Relaxed structures from a DFT study of these cases:
- a bilayer of α-In2Se3 (fourfold side down) on α-In2Se3 (fourfold side up) in AcBbA BcCaB stacking; at +4% biaxial strain, sites lettered from the bottom, anions in capitals
- a bilayer of α-In2Se3 (fourfold side down) on α-In2Se3 (fourfold side up) midway between AcBbA BcCaB and AcBbA CaAbC stacking; at +4% biaxial strain, sites lettered from the bottom, anions in capitals
- a bilayer of α-In2Se3 (fourfold side down) on α-In2Se3 (fourfold side up) in AcBbA AbBcA stacking; at +4% biaxial strain, sites lettered from the bottom, anions in capitals
- a bilayer of α-In2Se3 (fourfold side down) on α-In2Se3 (fourfold side up) sliding from AcBbA BcCaB to AcBbA CaAbC stacking; at +4% biaxial strain, sites lettered from the bottom, anions in capitals
- a bilayer of α-In2Se3 (fourfold side down) on α-In2Se3 (fourfold side up) with its upper layer shifted 1/6 of the cell's long diagonal from AcBbA AbBcA stacking; at +4% biaxial strain, sites lettered from the bottom, anions in capitals
- a bilayer of α-In2Se3 (fourfold side down) on α-In2Se3 (fourfold side up) with its upper layer shifted 5/12 of the cell's long diagonal from AcBbA AbBcA stacking; at +4% biaxial strain, sites lettered from the bottom, anions in capitals

They can include metastable forms, forms that only their symmetry keeps from distorting, and reference structures, such as a clean host or a free molecule. Many lattices were held, and may come from another functional.

A free-standing sheet (4 In and 6 Se atoms), relaxed in r2SCAN+rVV10:
10
Lattice="3.6276 -2.0944 0 3.6276 2.0944 0 0 0 31" pbc="T T F"
Se 0 0 6.963
In 4.837 0 8.208
Se 2.418 0 9.843
In 2.418 0 12.36
Se 0 0 13.516
Se 0 0 17.484
In 2.418 0 18.64
Se 2.418 0 21.157
In 4.837 0 22.792
Se 0 0 24.037

A free-standing sheet (4 In and 6 Se atoms), relaxed in r2SCAN+rVV10 with the layers' lateral shift held:
10
Lattice="3.6276 -2.0944 0 3.6276 2.0944 0 0 0 31" pbc="T T F"
Se 0.166 0 7.266
In 5.018 0 8.509
Se 2.507 0 10.155
In 2.2 0 12.654
Se 7.038 0 13.808
Se 1.366 0 17.188
In 3.778 0 18.341
Se 3.576 0 20.851
In 5.916 0 22.493
Se 1.085 0 23.736

A free-standing sheet (4 In and 6 Se atoms), relaxed in r2SCAN+rVV10:
10
Lattice="3.6276 -2.0944 0 3.6276 2.0944 0 0 0 31" pbc="T T F"
Se 0 0 7.437
In 4.837 0 8.681
Se 2.418 0 10.317
In 2.418 0 12.834
Se 0 0 13.983
Se 2.418 0 17.017
In 4.837 0 18.167
Se 4.837 0 20.683
In 0 0 22.319
Se 2.418 0 23.563

A free-standing sheet (4 In and 6 Se atoms), relaxed in r2SCAN+rVV10 with the layers' lateral shift held:
10
Lattice="3.6276 -2.0944 0 3.6276 2.0944 0 0 0 31" pbc="T T F"
Se 7.193 0 7.405
In 4.77 0 8.649
Se 2.387 0 10.286
In 2.5 0 12.8
Se 0.078 0 13.95
Se 2.959 0 17.05
In 5.383 0 18.2
Se 5.464 0 20.715
In 0.657 0 22.351
Se 3.072 0 23.596

A free-standing sheet (4 In and 6 Se atoms), relaxed in r2SCAN+rVV10 with the layers' lateral shift held:
10
Lattice="3.6276 -2.0944 0 3.6276 2.0944 0 0 0 31" pbc="T T F"
Se 7.24 0 7.35
In 4.82 0 8.594
Se 2.407 0 10.23
In 2.443 0 12.746
Se 0.018 0 13.898
Se 3.646 0 17.102
In 6.071 0 18.254
Se 6.035 0 20.77
In 1.193 0 22.406
Se 3.613 0 23.65

A free-standing sheet (4 In and 6 Se atoms), relaxed in rev-vdW-DF2:
10
Lattice="3.6537 -2.1094 0 3.6537 2.1094 0 0 0 31" pbc="T T F"
Se 0 0 6.954
In 4.872 0 8.224
Se 2.436 0 9.852
In 2.436 0 12.4
Se 0 0 13.581
Se 0 0 17.419
In 2.436 0 18.6
Se 2.436 0 21.148
In 4.872 0 22.776
Se 0 0 24.046

A free-standing sheet (4 In and 6 Se atoms), relaxed in rev-vdW-DF2 with the layers' lateral shift held:
10
Lattice="3.6537 -2.1094 0 3.6537 2.1094 0 0 0 31" pbc="T T F"
Se 0.181 0 7.239
In 5.071 0 8.508
Se 2.538 0 10.149
In 2.194 0 12.675
Se 7.066 0 13.856
Se 1.382 0 17.138
In 3.809 0 18.318
Se 3.597 0 20.858
In 5.955 0 22.495
Se 1.09 0 23.764

A free-standing sheet (4 In and 6 Se atoms), relaxed in rev-vdW-DF2:
10
Lattice="3.6537 -2.1094 0 3.6537 2.1094 0 0 0 31" pbc="T T F"
Se 0 0 7.405
In 4.872 0 8.675
Se 2.436 0 10.305
In 2.436 0 12.852
Se 0 0 14.03
Se 2.436 0 16.971
In 4.872 0 18.148
Se 4.872 0 20.695
In 0 0 22.324
Se 2.436 0 23.594

A free-standing sheet (4 In and 6 Se atoms), relaxed in rev-vdW-DF2 with the layers' lateral shift held:
10
Lattice="3.6537 -2.1094 0 3.6537 2.1094 0 0 0 31" pbc="T T F"
Se 7.242 0 7.379
In 4.801 0 8.649
Se 2.4 0 10.28
In 2.523 0 12.825
Se 0.084 0 14.003
Se 2.98 0 16.997
In 5.423 0 18.174
Se 5.503 0 20.721
In 0.66 0 22.351
Se 3.093 0 23.621

A free-standing sheet (4 In and 6 Se atoms), relaxed in rev-vdW-DF2 with the layers' lateral shift held:
10
Lattice="3.6537 -2.1094 0 3.6537 2.1094 0 0 0 31" pbc="T T F"
Se 7.295 0 7.317
In 4.858 0 8.587
Se 2.424 0 10.217
In 2.458 0 12.765
Se 0.015 0 13.944
Se 3.668 0 17.056
In 6.112 0 18.235
Se 6.078 0 20.783
In 1.204 0 22.413
Se 3.641 0 23.683

A free-standing sheet (4 In and 6 Se atoms), relaxed in optB86b-vdW:
10
Lattice="3.6452 -2.1046 0 3.6452 2.1046 0 0 0 31" pbc="T T F"
Se 0 0 6.958
In 4.86 0 8.229
Se 2.43 0 9.858
In 2.43 0 12.403
Se 0 0 13.587
Se 0 0 17.413
In 2.43 0 18.597
Se 2.43 0 21.142
In 4.86 0 22.771
Se 0 0 24.042

A free-standing sheet (4 In and 6 Se atoms), relaxed in optB86b-vdW with the layers' lateral shift held:
10
Lattice="3.6452 -2.1046 0 3.6452 2.1046 0 0 0 31" pbc="T T F"
Se 0.245 0 7.289
In 5.131 0 8.559
Se 2.573 0 10.208
In 2.099 0 12.711
Se 6.963 0 13.895
Se 1.391 0 17.092
In 3.811 0 18.274
Se 3.583 0 20.809
In 5.933 0 22.445
Se 1.078 0 23.717

A free-standing sheet (4 In and 6 Se atoms), relaxed in optB86b-vdW:
10
Lattice="3.6452 -2.1046 0 3.6452 2.1046 0 0 0 31" pbc="T T F"
Se 0 0 7.412
In 4.86 0 8.683
Se 2.43 0 10.311
In 2.43 0 12.856
Se 0 0 14.035
Se 2.43 0 16.965
In 4.86 0 18.144
Se 4.86 0 20.688
In 0 0 22.316
Se 2.43 0 23.588

A free-standing sheet (4 In and 6 Se atoms), relaxed in optB86b-vdW with the layers' lateral shift held:
10
Lattice="3.6452 -2.1046 0 3.6452 2.1046 0 0 0 31" pbc="T T F"
Se 7.222 0 7.381
In 4.786 0 8.653
Se 2.392 0 10.284
In 2.523 0 12.825
Se 0.088 0 14.006
Se 2.968 0 16.994
In 5.405 0 18.174
Se 5.493 0 20.717
In 0.663 0 22.347
Se 3.089 0 23.619

A free-standing sheet (4 In and 6 Se atoms), relaxed in optB86b-vdW with the layers' lateral shift held:
10
Lattice="3.6452 -2.1046 0 3.6452 2.1046 0 0 0 31" pbc="T T F"
Se 7.274 0 7.323
In 4.842 0 8.595
Se 2.416 0 10.224
In 2.458 0 12.768
Se 0.02 0 13.95
Se 3.665 0 17.05
In 6.104 0 18.232
Se 6.062 0 20.776
In 1.197 0 22.405
Se 3.629 0 23.677

A free-standing sheet (4 In and 6 Se atoms), relaxed in LDA:
10
Lattice="3.5861 -2.0704 0 3.5861 2.0704 0 0 0 31" pbc="T T F"
Se 0 0 7.107
In 4.781 0 8.35
Se 2.391 0 9.938
In 2.391 0 12.445
Se 0 0 13.604
Se 0 0 17.396
In 2.391 0 18.555
Se 2.391 0 21.062
In 4.781 0 22.65
Se 0 0 23.893

A free-standing sheet (4 In and 6 Se atoms), relaxed in LDA with the layers' lateral shift held:
10
Lattice="3.5861 -2.0704 0 3.5861 2.0704 0 0 0 31" pbc="T T F"
Se 0.137 0 7.402
In 4.93 0 8.644
Se 2.471 0 10.24
In 2.208 0 12.734
Se 6.989 0 13.893
Se 1.325 0 17.103
In 3.707 0 18.262
Se 3.539 0 20.764
In 5.873 0 22.357
Se 1.096 0 23.6

A free-standing sheet (4 In and 6 Se atoms), relaxed in LDA:
10
Lattice="3.5861 -2.0704 0 3.5861 2.0704 0 0 0 31" pbc="T T F"
Se 0 0 7.623
In 4.781 0 8.867
Se 2.391 0 10.455
In 2.391 0 12.962
Se 0 0 14.116
Se 2.391 0 16.883
In 4.781 0 18.039
Se 4.781 0 20.545
In 0 0 22.133
Se 2.391 0 23.377

A free-standing sheet (4 In and 6 Se atoms), relaxed in LDA with the layers' lateral shift held:
10
Lattice="3.5861 -2.0704 0 3.5861 2.0704 0 0 0 31" pbc="T T F"
Se 7.11 0 7.579
In 4.714 0 8.822
Se 2.354 0 10.413
In 2.476 0 12.917
Se 0.081 0 14.073
Se 2.93 0 16.926
In 5.329 0 18.083
Se 5.4 0 20.589
In 0.643 0 22.178
Se 3.031 0 23.421

A free-standing sheet (4 In and 6 Se atoms), relaxed in LDA with the layers' lateral shift held:
10
Lattice="3.5861 -2.0704 0 3.5861 2.0704 0 0 0 31" pbc="T T F"
Se 7.157 0 7.524
In 4.765 0 8.768
Se 2.377 0 10.356
In 2.417 0 12.862
Se 0.018 0 14.02
Se 3.604 0 16.98
In 6.004 0 18.138
Se 5.963 0 20.644
In 1.179 0 22.232
Se 3.571 0 23.476

A free-standing sheet (4 In and 6 Se atoms), relaxed in r2SCAN+rVV10 with the layers' lateral shift held:
10
Lattice="3.6276 -2.0944 0 3.6276 2.0944 0 0 0 31" pbc="T T F"
Se 3.61 1.997 7.315
In 4.817 -0.106 8.559
Se 2.405 -0.048 10.198
In 2.447 0.126 12.709
Se 3.651 -1.969 13.861
Se 3.651 0.398 17.139
In 6.075 0.397 18.291
Se 6.032 0.572 20.802
In 1.189 0.63 22.441
Se 3.61 0.621 23.685
